Relaxed structures: F-43m AlAs(111)A on P-3m1 CaZn2As2(0001)

4 cells of AlAs(111)A on 4 of CaZn2As2(0001), with [10-1] along [11-20]; the film is strained by +3.1% and +3.1% in the plane and −1.4% along its normal. The learned potential PET-MAD placed the film on the substrate, for up to three pairs of terminations. DFT then relaxed up to 6 Å on each side of the interface, with the rest of the substrate held and the rest of the film rigid, and the same atoms of each slab alone.

The interface (28 Al, 60 As, 16 Ca and 32 Zn atoms), relaxed in r2SCAN+rVV10:
136
Lattice="8.2672 0 0 -4.1336 7.1596 0 0 0 64" pbc="T T F"
Zn 2.067 1.195 7.737
Zn 6.2 1.195 7.737
Zn 0 4.774 7.737
Zn 4.134 4.774 7.737
As -0.003 2.387 8.111
As 4.131 2.387 8.111
As -2.07 5.967 8.111
As 2.064 5.967 8.111
Ca 0.002 0.005 10.05
Ca 4.136 0.005 10.05
Ca -2.064 3.585 10.05
Ca 2.069 3.585 10.05
As 2.067 1.193 11.851
As 6.2 1.193 11.851
As 0 4.773 11.851
As 4.133 4.773 11.851
Zn 0 2.386 12.618
Zn 4.134 2.386 12.618
Zn -2.067 5.966 12.618
Zn 2.067 5.966 12.618
Zn 2.067 1.193 14.433
Zn 6.2 1.193 14.433
Zn 0 4.773 14.433
Zn 4.134 4.773 14.433
As 0 2.386 15.205
As 4.134 2.386 15.205
As -2.067 5.966 15.205
As 2.067 5.966 15.205
Ca 0 0 17.007
Ca 4.134 0 17.007
Ca -2.067 3.58 17.007
Ca 2.067 3.58 17.007
As 2.067 1.193 18.809
As 6.2 1.193 18.809
As 0 4.773 18.809
As 4.134 4.773 18.809
Zn 0 2.386 19.581
Zn 4.134 2.386 19.581
Zn -2.067 5.966 19.581
Zn 2.067 5.966 19.581
Zn 2.067 1.193 21.395
Zn 6.2 1.193 21.395
Zn 0 4.773 21.395
Zn 4.134 4.773 21.395
As 0 2.386 22.168
As 4.134 2.386 22.168
As -2.067 5.966 22.168
As 2.067 5.966 22.168
Ca 0 0 23.97
Ca 4.134 0 23.97
Ca -2.067 3.58 23.97
Ca 2.067 3.58 23.97
As 2.067 1.193 25.772
As 6.2 1.193 25.772
As 0 4.773 25.772
As 4.134 4.773 25.772
Zn 0 2.386 26.544
Zn 4.134 2.386 26.544
Zn -2.067 5.966 26.544
Zn 2.067 5.966 26.544
Zn 2.067 1.193 28.358
Zn 6.2 1.193 28.358
Zn 0 4.773 28.358
Zn 4.134 4.773 28.358
As 0.011 2.382 29.126
As 4.127 2.381 29.125
As -2.063 5.969 29.136
As 2.07 5.96 29.094
Ca 2.063 3.634 30.935
Ca 6.195 3.562 30.892
Ca 0.06 7.128 30.93
Ca 4.072 7.133 30.92
As 6.197 1.06 32.716
As 2.062 1.199 32.842
As 0.093 4.814 32.804
As 4.009 4.832 32.801
Zn -0.135 2.416 33.023
Zn 4.263 2.427 33.02
Zn -2.077 5.856 32.986
Zn 6.197 1.232 35.279
Al -0.003 4.853 35.315
Al 4.118 4.852 35.312
Al 2.062 1.192 35.391
As -0.029 0.056 36.03
As 4.155 0.058 36.033
As -2.074 3.636 35.985
As 2.06 3.616 36.04
Al 0.002 0.034 38.485
Al 4.126 0.034 38.486
Al -2.071 3.627 38.45
Al 2.064 3.613 38.511
As -0.011 2.423 39.241
As 4.141 2.423 39.241
As 2.066 6.003 39.245
As -2.068 6 39.252
Al 0.008 2.418 41.706
Al 4.141 2.418 41.706
Al -2.059 5.998 41.706
Al 2.075 5.998 41.706
As 2.075 1.225 42.476
As 6.209 1.225 42.476
As 0.008 4.804 42.476
As 4.142 4.804 42.476
Al 2.075 1.225 44.933
Al 6.208 1.225 44.933
Al 0.008 4.804 44.933
Al 4.141 4.804 44.933
As 0.008 0.031 45.703
As 4.142 0.031 45.703
As -2.059 3.611 45.703
As 2.075 3.611 45.703
Al 0.008 0.031 48.16
Al 4.141 0.031 48.16
Al -2.059 3.611 48.16
Al 2.075 3.611 48.16
As 0.008 2.418 48.93
As 4.142 2.418 48.93
As -2.059 5.998 48.93
As 2.075 5.998 48.93
Al 0.008 2.418 51.387
Al 4.141 2.418 51.387
Al -2.059 5.998 51.387
Al 2.075 5.998 51.387
As 2.072 1.229 52.081
As 0.013 4.801 52.083
As 4.135 4.802 52.082
As 6.208 1.224 52.333
Al 2.063 1.397 54.511
Al 0.148 4.711 54.516
Al 3.973 4.711 54.511
Al 6.191 1.228 54.902
As -2.077 3.743 55.361
As -4.027 7.121 55.358
As -0.118 7.12 55.367
As 2.065 3.604 55.57
Al -2.079 5.994 56.286

The strained slab of F-43m AlAs(111)A alone (28 Al and 28 As atoms), relaxed in r2SCAN+rVV10:
56
Lattice="8.2672 0 0 -4.1336 7.1596 0 0 0 33.6" pbc="T T F"
As 4.292 0.13 6.636
As 8.065 0.142 6.633
Al 2.047 1.048 6.624
As 6.187 3.414 6.636
Al -0.17 4.895 6.624
Al 4.271 4.901 6.624
As 2.054 3.613 6.694
Al -0.017 0.035 9.111
Al 4.123 0.034 9.114
Al -2.08 3.609 9.114
Al 2.054 3.612 9.208
As -0.018 2.415 9.935
As 4.129 2.414 9.936
As -2.079 5.999 9.944
As 2.055 6.006 9.935
Al -0.008 2.416 12.396
Al 4.125 2.416 12.396
Al -2.075 5.995 12.396
Al 2.058 5.995 12.396
As 2.059 1.222 13.166
As 6.192 1.222 13.166
As -0.008 4.802 13.166
As 4.126 4.802 13.166
Al 2.058 1.222 15.623
Al 6.192 1.222 15.623
Al -0.008 4.802 15.623
Al 4.125 4.802 15.623
As -0.008 0.029 16.393
As 4.126 0.029 16.393
As -2.075 3.609 16.393
As 2.059 3.609 16.393
Al -0.008 0.029 18.85
Al 4.125 0.029 18.85
Al -2.075 3.609 18.85
Al 2.058 3.609 18.85
As -0.008 2.416 19.62
As 4.126 2.416 19.62
As -2.075 5.995 19.62
As 2.059 5.995 19.62
Al -0.008 2.416 22.077
Al 4.125 2.416 22.077
Al -2.075 5.995 22.077
Al 2.058 5.995 22.077
As 2.055 1.227 22.771
As -0.004 4.798 22.772
As 4.119 4.8 22.772
As 6.191 1.221 23.023
Al 2.046 1.395 25.201
Al 0.132 4.709 25.206
Al 3.957 4.708 25.201
Al 6.174 1.225 25.592
As -4.043 7.119 26.048
As -2.093 3.741 26.051
As -0.135 7.118 26.057
As 2.048 3.602 26.26
Al -2.095 5.991 26.976

The interface (28 Al, 60 As, 16 Ca and 32 Zn atoms), relaxed in r2SCAN+rVV10:
136
Lattice="8.2672 0 0 -4.1336 7.1596 0 0 0 64" pbc="T T F"
Zn 2.067 1.195 7.716
Zn 6.2 1.195 7.716
Zn 0 4.774 7.716
Zn 4.134 4.774 7.716
As -0.003 2.387 8.09
As 4.131 2.387 8.09
As -2.07 5.967 8.09
As 2.064 5.967 8.09
Ca 0.002 0.005 10.03
Ca 4.136 0.005 10.03
Ca -2.064 3.585 10.03
Ca 2.069 3.585 10.03
As 2.067 1.193 11.83
As 6.2 1.193 11.83
As 0 4.773 11.83
As 4.133 4.773 11.83
Zn 0 2.386 12.598
Zn 4.134 2.386 12.598
Zn -2.067 5.966 12.598
Zn 2.067 5.966 12.598
Zn 2.067 1.193 14.412
Zn 6.2 1.193 14.412
Zn 0 4.773 14.412
Zn 4.134 4.773 14.412
As 0 2.386 15.184
As 4.134 2.386 15.184
As -2.067 5.966 15.184
As 2.067 5.966 15.184
Ca 0 0 16.986
Ca 4.134 0 16.986
Ca -2.067 3.58 16.986
Ca 2.067 3.58 16.986
As 2.067 1.193 18.788
As 6.2 1.193 18.788
As 0 4.773 18.788
As 4.134 4.773 18.788
Zn 0 2.386 19.56
Zn 4.134 2.386 19.56
Zn -2.067 5.966 19.56
Zn 2.067 5.966 19.56
Zn 2.067 1.193 21.375
Zn 6.2 1.193 21.375
Zn 0 4.773 21.375
Zn 4.134 4.773 21.375
As 0 2.386 22.147
As 4.134 2.386 22.147
As -2.067 5.966 22.147
As 2.067 5.966 22.147
Ca 0 0 23.949
Ca 4.134 0 23.949
Ca -2.067 3.58 23.949
Ca 2.067 3.58 23.949
As 2.067 1.193 25.751
As 6.2 1.193 25.751
As 0 4.773 25.751
As 4.134 4.773 25.751
Zn 0 2.386 26.523
Zn 4.134 2.386 26.523
Zn -2.067 5.966 26.523
Zn 2.067 5.966 26.523
Zn 2.067 1.193 28.338
Zn 6.2 1.193 28.338
Zn 0 4.773 28.338
Zn 4.134 4.773 28.338
As 0.003 2.39 29.066
As 4.135 2.372 29.117
As -2.064 5.973 29.121
As 2.05 5.979 29.125
Ca -0.018 0.136 30.864
Ca -1.963 3.51 30.868
Ca 1.987 3.535 30.851
Ca -0.026 7.158 30.977
As 4.164 4.806 32.097
As 2.027 1.106 33.218
Zn 4.091 2.437 33.195
As -0.116 4.79 33.246
Zn -2.273 5.87 33.18
As 6.187 1.201 33.263
Zn 0.01 2.402 33.269
Zn 2.061 5.938 33.253
As 3.335 4.324 34.482
Al 6.264 1.248 35.822
Al 2.103 1.256 35.796
Al 0.054 4.803 35.817
Al 4.331 4.903 36.514
As 4.197 0.055 36.604
As 0.08 0.163 36.726
As -1.898 3.581 36.74
As 2.039 3.568 36.773
Al 4.227 0.067 39.123
Al 0.099 0.091 39.19
Al -1.946 3.635 39.199
Al 2.153 3.642 39.235
As 0.101 2.454 39.941
As 4.235 2.454 39.941
As -1.966 6.034 39.941
As 2.168 6.034 39.941
Al 0.101 2.454 42.398
Al 4.234 2.454 42.398
Al -1.966 6.034 42.398
Al 2.167 6.034 42.398
As 2.168 1.261 43.168
As 6.301 1.261 43.168
As 0.101 4.84 43.168
As 4.235 4.84 43.168
Al 2.167 1.261 45.625
Al 6.301 1.261 45.625
Al 0.101 4.84 45.625
Al 4.234 4.84 45.625
As 0.101 0.067 46.395
As 4.235 0.067 46.395
As -1.966 3.647 46.395
As 2.168 3.647 46.395
Al 0.101 0.067 48.852
Al 4.234 0.067 48.852
Al -1.966 3.647 48.852
Al 2.167 3.647 48.852
As 0.101 2.454 49.622
As 4.235 2.454 49.622
As -1.966 6.034 49.622
As 2.168 6.034 49.622
Al 0.072 2.443 52.087
Al 4.24 2.444 52.088
Al -1.976 6.032 52.08
Al 2.158 6.05 52.087
As 6.289 1.258 52.815
As 2.156 1.281 52.857
As 0.111 4.826 52.855
As 4.203 4.827 52.855
Al -0.394 5.11 55.247
Al 2.145 0.701 55.254
Al 6.277 1.256 55.275
Al 4.696 5.114 55.251
As 0.04 0.083 56.273
As 4.252 0.083 56.275
As -1.983 3.599 56.272

The strained slab of F-43m AlAs(111)A alone (28 Al and 28 As atoms), relaxed in r2SCAN+rVV10:
56
Lattice="8.2672 0 0 -4.1336 7.1596 0 0 0 35.84" pbc="T T F"
As -2.003 6.034 6.889
Al 2.137 0.951 8.411
Al -0.205 4.996 8.406
Al 4.469 4.989 8.412
As 2.134 3.646 8.878
As 4.219 0.074 9.449
Al 6.276 1.254 9.352
As -1.997 3.626 9.45
As 0.062 0.068 9.46
Al 2.138 3.642 11.55
Al 0.057 0.071 11.889
Al 4.218 0.07 11.885
Al -1.996 3.627 11.885
As 0.072 2.448 12.574
As 4.206 2.448 12.574
As -1.994 6.028 12.574
As 2.139 6.028 12.574
Al 0.072 2.448 15.031
Al 4.206 2.448 15.031
Al -1.995 6.028 15.031
Al 2.139 6.028 15.031
As 2.139 1.255 15.801
As 6.273 1.255 15.801
As 0.072 4.835 15.801
As 4.206 4.835 15.801
Al 2.139 1.255 18.259
Al 6.272 1.255 18.259
Al 0.072 4.835 18.259
Al 4.206 4.835 18.259
As 0.072 0.062 19.029
As 4.206 0.062 19.029
As -1.994 3.642 19.029
As 2.139 3.642 19.029
Al 0.072 0.062 21.485
Al 4.206 0.062 21.485
Al -1.995 3.642 21.485
Al 2.139 3.642 21.485
As 0.072 2.448 22.256
As 4.206 2.448 22.256
As -1.994 6.028 22.256
As 2.139 6.028 22.256
Al 0.044 2.437 24.72
Al 4.211 2.438 24.721
Al -2.004 6.026 24.713
Al 2.129 6.044 24.721
As 6.26 1.252 25.448
As 2.127 1.275 25.491
As 0.082 4.82 25.488
As 4.175 4.822 25.488
Al 2.116 0.695 27.887
Al 6.248 1.25 27.908
Al -0.423 5.104 27.881
Al 4.668 5.108 27.885
As 0.012 0.078 28.906
As 4.224 0.077 28.908
As -2.012 3.594 28.905
